Relaxed structures from a DFT study of Al(CH3) adsorbed on Al/Ni-terminated NiAl(110) precovered with 6.4 CH per nm²

They can include metastable forms and reference structures, such as a clean host or a free molecule. Learned potentials proposed many of the starting structures, and made any amorphous part.

A slab (Al33C7H9Ni32), relaxed in rev-vdW-DF2 with the first 32 atoms held:
81
Lattice="9.9787 0 0 -3.3262 9.408 0 0 0 25" pbc="T T F"
Ni 0 0 6
Al 2.495 0 6
Ni 4.989 0 6
Al 7.484 0 6
Al -0.832 2.352 6
Ni 1.663 2.352 6
Al 4.158 2.352 6
Ni 6.652 2.352 6
Ni -1.663 4.704 6
Al 0.832 4.704 6
Ni 3.326 4.704 6
Al 5.821 4.704 6
Al -2.495 7.056 6
Ni 0 7.056 6
Al 2.495 7.056 6
Ni 4.989 7.056 6
Al 0.832 1.176 8.037
Ni 3.326 1.176 8.037
Al 5.821 1.176 8.037
Ni 8.316 1.176 8.037
Ni 0 3.528 8.037
Al 2.495 3.528 8.037
Ni 4.989 3.528 8.037
Al 7.484 3.528 8.037
Al -0.832 5.88 8.037
Ni 1.663 5.88 8.037
Al 4.158 5.88 8.037
Ni 6.653 5.88 8.037
Ni -1.663 8.232 8.037
Al 0.832 8.232 8.037
Ni 3.326 8.232 8.037
Al 5.821 8.232 8.037
Al 2.52 0.006 10.042
Al 4.147 2.353 10.049
Al 7.481 7.027 9.974
Al 2.494 7.067 9.992
Ni 4.985 7.061 10.048
Ni 6.652 9.387 10.033
Ni 4.987 0.035 10.096
Al 7.489 0.011 10.07
Al 9.142 2.333 10.051
Ni 1.68 2.375 10.142
Ni 6.65 2.358 10.146
Ni -1.642 4.67 10.088
Al 0.82 4.719 10.062
Ni 3.31 4.697 10.082
Al 5.809 4.702 10.069
Ni -0.005 7.068 10.059
Al 0.921 0.972 12.044
Ni -1.811 8.056 11.978
Ni 3.214 8.06 12.049
Ni -0.194 3.465 12.11
Ni 1.803 6.114 12.061
Ni 6.753 6.107 12.053
Al 6.014 1.079 12.207
Ni 3.612 1.274 12.213
Ni 4.855 3.301 12.151
Al 2.317 3.744 12.245
Al 7.335 3.658 12.18
Al 4.255 5.838 12.164
Al -0.785 5.879 12.186
Al 0.74 8.295 12.162
Al 5.708 8.302 12.17
Ni 8.498 1.457 12.276
C 5.811 4.751 13.054
C 0.727 4.877 13.087
C -0.841 9.337 13.118
C 4.195 9.39 13.094
C 0.048 2.095 13.437
C 3.535 2.756 13.483
H 0.815 4.836 14.186
H 5.775 4.806 14.156
H -0.752 8.951 14.159
H 4.183 9.274 14.192
Al 1.976 1.674 14.265
H -0.4 2.298 14.424
H 4.056 2.863 14.45
C 1.97 1.45 16.21
H 1.188 0.742 16.527
H 2.936 1.071 16.578
H 1.774 2.408 16.716

A slab (Al33C7H9Ni32), relaxed in rev-vdW-DF2 with the first 32 atoms held:
81
Lattice="9.9787 0 0 -3.3262 9.408 0 0 0 25" pbc="T T F"
Ni 0 0 6
Al 2.495 0 6
Ni 4.989 0 6
Al 7.484 0 6
Al -0.832 2.352 6
Ni 1.663 2.352 6
Al 4.158 2.352 6
Ni 6.652 2.352 6
Ni -1.663 4.704 6
Al 0.832 4.704 6
Ni 3.326 4.704 6
Al 5.821 4.704 6
Al -2.495 7.056 6
Ni 0 7.056 6
Al 2.495 7.056 6
Ni 4.989 7.056 6
Al 0.832 1.176 8.037
Ni 3.326 1.176 8.037
Al 5.821 1.176 8.037
Ni 8.316 1.176 8.037
Ni 0 3.528 8.037
Al 2.495 3.528 8.037
Ni 4.989 3.528 8.037
Al 7.484 3.528 8.037
Al -0.832 5.88 8.037
Ni 1.663 5.88 8.037
Al 4.158 5.88 8.037
Ni 6.653 5.88 8.037
Ni -1.663 8.232 8.037
Al 0.832 8.232 8.037
Ni 3.326 8.232 8.037
Al 5.821 8.232 8.037
Al -0.827 2.346 10.029
Al 4.152 2.355 10.026
Al 2.497 7.054 9.994
Al 7.472 7.051 10.012
Al 4.172 9.405 10.048
Ni 0.048 0.027 10.108
Al 2.513 0.016 10.06
Ni 4.981 0.005 10.07
Ni 6.655 2.342 10.093
Ni 1.661 2.365 10.12
Al 0.819 4.711 10.053
Ni 3.295 4.672 10.097
Al 5.807 4.692 10.061
Ni 8.315 4.7 10.087
Ni 5 7.037 10.08
Ni -0.014 7.081 10.071
Ni 3.229 8.019 12.049
Ni -1.776 8.095 12.043
Ni 3.602 1.249 12.105
Ni 8.388 1.45 12.148
Ni 4.928 3.243 12.13
Ni -0.26 3.447 12.106
Al -0.763 5.853 12.112
Ni 1.818 6.061 12.052
Ni 6.737 6.066 12.108
Al 5.711 8.334 12.115
Al 5.994 1.046 12.176
Al 7.314 3.648 12.199
Al 4.252 5.779 12.197
Al 0.798 8.253 12.207
Al 1.095 1.045 12.297
Al 2.255 3.677 12.269
C 5.765 4.703 13.14
C 0.699 4.848 13.083
C 4.201 9.365 13.075
C -0.67 9.291 13.157
C -0.237 2.027 13.346
C 3.567 2.682 13.328
Al -2.476 7.152 13.992
H 5.699 4.65 14.239
H 0.784 4.814 14.181
H 4.186 9.316 14.176
H 2.649 0.011 14.251
H -0.375 2.171 14.428
H 3.705 2.552 14.411
C -2.422 7.217 15.942
H -1.421 6.946 16.311
H -2.651 8.232 16.301
H 6.828 6.523 16.386

A slab (Al33C7H9Ni32), relaxed in rev-vdW-DF2 with the first 32 atoms held:
81
Lattice="9.9787 0 0 -3.3262 9.408 0 0 0 25" pbc="T T F"
Ni 0 0 6
Al 2.495 0 6
Ni 4.989 0 6
Al 7.484 0 6
Al -0.832 2.352 6
Ni 1.663 2.352 6
Al 4.158 2.352 6
Ni 6.652 2.352 6
Ni -1.663 4.704 6
Al 0.832 4.704 6
Ni 3.326 4.704 6
Al 5.821 4.704 6
Al -2.495 7.056 6
Ni 0 7.056 6
Al 2.495 7.056 6
Ni 4.989 7.056 6
Al 0.832 1.176 8.037
Ni 3.326 1.176 8.037
Al 5.821 1.176 8.037
Ni 8.316 1.176 8.037
Ni 0 3.528 8.037
Al 2.495 3.528 8.037
Ni 4.989 3.528 8.037
Al 7.484 3.528 8.037
Al -0.832 5.88 8.037
Ni 1.663 5.88 8.037
Al 4.158 5.88 8.037
Ni 6.653 5.88 8.037
Ni -1.663 8.232 8.037
Al 0.832 8.232 8.037
Ni 3.326 8.232 8.037
Al 5.821 8.232 8.037
Al 2.487 0.009 10.044
Al 4.155 2.326 10.013
Al 0.825 4.722 10.023
Al 5.835 4.706 10.009
Ni 3.375 4.764 9.999
Al 4.148 9.402 10.014
Ni 1.59 2.283 10.087
Ni 6.68 2.367 10.056
Al 9.124 2.366 10.07
Ni -1.659 4.714 10.115
Al -2.5 7.07 10.072
Al 2.484 7.053 10.08
Ni 5.007 7.079 10.104
Ni 1.637 9.363 10.088
Ni 6.636 9.4 10.134
Ni -0.016 7.072 10.15
Al 2.56 3.567 11.865
Ni 4.968 3.556 11.943
Ni 8.096 1.053 12.091
Ni 3.372 1.172 12.089
Al 5.733 1.251 12.113
Ni 0.012 3.765 12.122
Ni 6.443 5.661 12.105
Ni 3.395 8.465 12.122
Al 7.45 3.481 12.245
Ni 1.43 5.693 12.205
Al 4.033 5.931 12.197
Al -0.988 5.99 12.163
Al 5.998 8.09 12.245
Al 0.981 8.17 12.232
Ni -1.426 8.538 12.203
Al 0.576 1.318 12.293
C 8.963 2.46 13.125
C -2.435 7.022 13.066
C 2.499 7.04 13.118
C 4.694 9.07 13.35
C 1.421 4.075 13.409
C 2.028 0.661 13.488
H 9.061 2.384 14.22
Al 2.623 2.453 14.167
H 2.587 7.005 14.217
H 7.476 7.062 14.167
H 2.142 0.083 14.422
H 1.129 4.419 14.415
H 4.555 9.205 14.432
C 3.332 2.75 15.965
H 3.881 3.703 16.011
H 4.024 1.945 16.258
H 2.525 2.79 16.713

A slab (Al33C7H9Ni32), relaxed in rev-vdW-DF2 with the first 32 atoms held:
81
Lattice="9.9787 0 0 -3.3262 9.408 0 0 0 25" pbc="T T F"
Ni 0 0 6
Al 2.495 0 6
Ni 4.989 0 6
Al 7.484 0 6
Al -0.832 2.352 6
Ni 1.663 2.352 6
Al 4.158 2.352 6
Ni 6.652 2.352 6
Ni -1.663 4.704 6
Al 0.832 4.704 6
Ni 3.326 4.704 6
Al 5.821 4.704 6
Al -2.495 7.056 6
Ni 0 7.056 6
Al 2.495 7.056 6
Ni 4.989 7.056 6
Al 0.832 1.176 8.037
Ni 3.326 1.176 8.037
Al 5.821 1.176 8.037
Ni 8.316 1.176 8.037
Ni 0 3.528 8.037
Al 2.495 3.528 8.037
Ni 4.989 3.528 8.037
Al 7.484 3.528 8.037
Al -0.832 5.88 8.037
Ni 1.663 5.88 8.037
Al 4.158 5.88 8.037
Ni 6.653 5.88 8.037
Ni -1.663 8.232 8.037
Al 0.832 8.232 8.037
Ni 3.326 8.232 8.037
Al 5.821 8.232 8.037
Al 2.498 0.003 10.04
Al 4.166 2.337 10.017
Ni 6.657 2.366 10.042
Al 0.827 4.717 10.031
Al 5.833 4.697 10.036
Ni 3.382 4.796 10.017
Al 4.161 9.399 10.002
Ni 1.606 2.279 10.085
Al 9.133 2.353 10.066
Ni -1.663 4.705 10.139
Ni 4.995 7.03 10.104
Al -2.49 7.059 10.069
Al 2.484 7.061 10.075
Ni -3.313 9.401 10.099
Ni 1.638 9.381 10.064
Ni 0.005 7.067 10.154
Al 2.586 3.559 11.847
Ni 8.238 0.938 12.071
Ni 3.441 1.15 12.068
Al 5.839 1.155 12.124
Ni 5.074 3.453 12.058
Ni 0.026 3.752 12.144
Ni 3.499 8.358 12.069
Al 7.544 3.382 12.198
Ni 6.513 5.525 12.21
Ni 1.428 5.691 12.235
Al -1.014 6.009 12.198
Al 5.94 8.125 12.17
Al 0.971 8.197 12.209
Ni -1.43 8.518 12.188
Al 0.659 1.3 12.296
Al 3.959 5.969 12.268
C 9.031 2.368 13.114
C 2.431 7.112 13.116
C 7.442 7.066 13.076
C 1.471 4.051 13.405
C 5.174 4.85 13.358
C 2.115 0.64 13.482
Al 2.738 2.439 14.141
H 9.091 2.301 14.213
H 2.543 7.11 14.214
H 7.42 7.113 14.179
H 2.219 0.064 14.418
H 1.192 4.36 14.426
H 5.276 4.71 14.443
C 3.412 2.717 15.956
H 4.321 2.121 16.133
H 3.659 3.774 16.132
H 2.666 2.417 16.708

A slab (Al33C7H9Ni32), relaxed in rev-vdW-DF2 with the first 32 atoms held:
81
Lattice="9.9787 0 0 -3.3262 9.408 0 0 0 25" pbc="T T F"
Ni 0 0 6
Al 2.495 0 6
Ni 4.989 0 6
Al 7.484 0 6
Al -0.832 2.352 6
Ni 1.663 2.352 6
Al 4.158 2.352 6
Ni 6.652 2.352 6
Ni -1.663 4.704 6
Al 0.832 4.704 6
Ni 3.326 4.704 6
Al 5.821 4.704 6
Al -2.495 7.056 6
Ni 0 7.056 6
Al 2.495 7.056 6
Ni 4.989 7.056 6
Al 0.832 1.176 8.037
Ni 3.326 1.176 8.037
Al 5.821 1.176 8.037
Ni 8.316 1.176 8.037
Ni 0 3.528 8.037
Al 2.495 3.528 8.037
Ni 4.989 3.528 8.037
Al 7.484 3.528 8.037
Al -0.832 5.88 8.037
Ni 1.663 5.88 8.037
Al 4.158 5.88 8.037
Ni 6.653 5.88 8.037
Ni -1.663 8.232 8.037
Al 0.832 8.232 8.037
Ni 3.326 8.232 8.037
Al 5.821 8.232 8.037
Al 7.5 0.047 10.03
Al 9.133 2.373 10.032
Ni -1.645 4.736 10.043
Al 5.812 4.725 10.008
Al 2.463 7.021 10.039
Ni 6.61 9.338 9.995
Al -0.799 9.386 10.025
Al 4.189 2.322 10.088
Ni 6.63 2.341 10.064
Ni 1.744 2.433 10.051
Al 0.835 4.708 10.063
Ni 3.319 4.667 10.079
Ni -0.046 7.029 10.127
Ni 4.944 7.095 10.116
Al 7.448 7.064 10.085
Ni 5.024 0.001 10.154
Al 0.83 1.154 11.792
Ni -0.154 3.619 12.05
Ni 3.382 8.285 11.974
Al 7.436 3.599 12.115
Ni 5.049 3.714 12.056
Ni 6.403 5.788 12.098
Ni 3.366 0.893 12.167
Al 3.968 5.899 12.186
Al -1.08 5.97 12.218
Al 0.961 8.035 12.193
Ni -1.467 8.416 12.221
Al 5.942 1.197 12.312
Ni 8.49 1.444 12.266
Ni 1.309 5.542 12.299
Al 5.835 8.297 12.255
Al 2.69 3.312 12.355
C 4.388 2.232 13.127
C 2.441 6.924 13.11
C 7.357 7.131 13.104
C 7.616 0.068 13.214
C 1.877 0.647 13.377
C 1.187 3.975 13.474
Al 0.295 2.169 14.035
H 4.292 2.329 14.223
H 2.514 6.98 14.21
H 7.314 7.086 14.207
H 4.201 9.347 14.306
H 2.133 0.439 14.428
H 1.103 4.447 14.469
C -0.158 1.917 15.922
H 9.501 0.881 16.11
H 8.995 2.582 16.22
H 0.702 2.131 16.575

A slab (Al32C6H6Ni32), relaxed in rev-vdW-DF2 with the first 32 atoms held:
76
Lattice="9.9787 0 0 -3.3262 9.408 0 0 0 25" pbc="T T F"
Ni 0 0 6
Al 2.495 0 6
Ni 4.989 0 6
Al 7.484 0 6
Al -0.832 2.352 6
Ni 1.663 2.352 6
Al 4.158 2.352 6
Ni 6.652 2.352 6
Ni -1.663 4.704 6
Al 0.832 4.704 6
Ni 3.326 4.704 6
Al 5.821 4.704 6
Al -2.495 7.056 6
Ni 0 7.056 6
Al 2.495 7.056 6
Ni 4.989 7.056 6
Al 0.832 1.176 8.037
Ni 3.326 1.176 8.037
Al 5.821 1.176 8.037
Ni 8.316 1.176 8.037
Ni 0 3.528 8.037
Al 2.495 3.528 8.037
Ni 4.989 3.528 8.037
Al 7.484 3.528 8.037
Al -0.832 5.88 8.037
Ni 1.663 5.88 8.037
Al 4.158 5.88 8.037
Ni 6.653 5.88 8.037
Ni -1.663 8.232 8.037
Al 0.832 8.232 8.037
Ni 3.326 8.232 8.037
Al 5.821 8.232 8.037
Al 2.491 0.002 10.026
Al 4.158 2.351 10.028
Ni 6.663 2.368 10.027
Al 0.835 4.702 10.032
Al 5.818 4.706 10.025
Ni 1.651 9.393 10.026
Al 4.171 9.398 10.002
Ni 0.033 0.021 10.114
Ni 1.653 2.345 10.093
Al -0.829 2.361 10.06
Ni 3.329 4.716 10.094
Ni 8.303 4.706 10.106
Ni 4.981 7.018 10.114
Ni -0.006 7.067 10.106
Al 2.488 7.05 10.06
Al 7.477 7.061 10.058
Ni 3.444 1.063 12.006
Ni 5.134 3.455 12.005
Ni 8.25 0.952 12.064
Al 5.851 1.155 12.117
Ni -0.004 3.82 12.127
Ni 1.386 5.785 12.129
Ni 3.517 8.368 12.065
Al 2.686 3.392 12.213
Al 7.561 3.394 12.189
Ni 6.502 5.547 12.212
Al -1.028 6.019 12.198
Al 5.952 8.14 12.176
Al 0.984 8.203 12.189
Ni -1.399 8.485 12.215
Al 0.676 1.355 12.263
Al 3.938 5.966 12.263
C 9.068 2.383 13.098
C 2.439 7.119 13.097
C 7.44 7.087 13.101
C 2.155 0.609 13.327
C 1.38 4.314 13.326
C 5.136 4.822 13.326
H 9.102 2.328 14.198
H 2.503 7.105 14.197
H 7.419 7.101 14.203
H 2.358 0.609 14.406
H 1.241 4.412 14.412
H 5.205 4.632 14.406
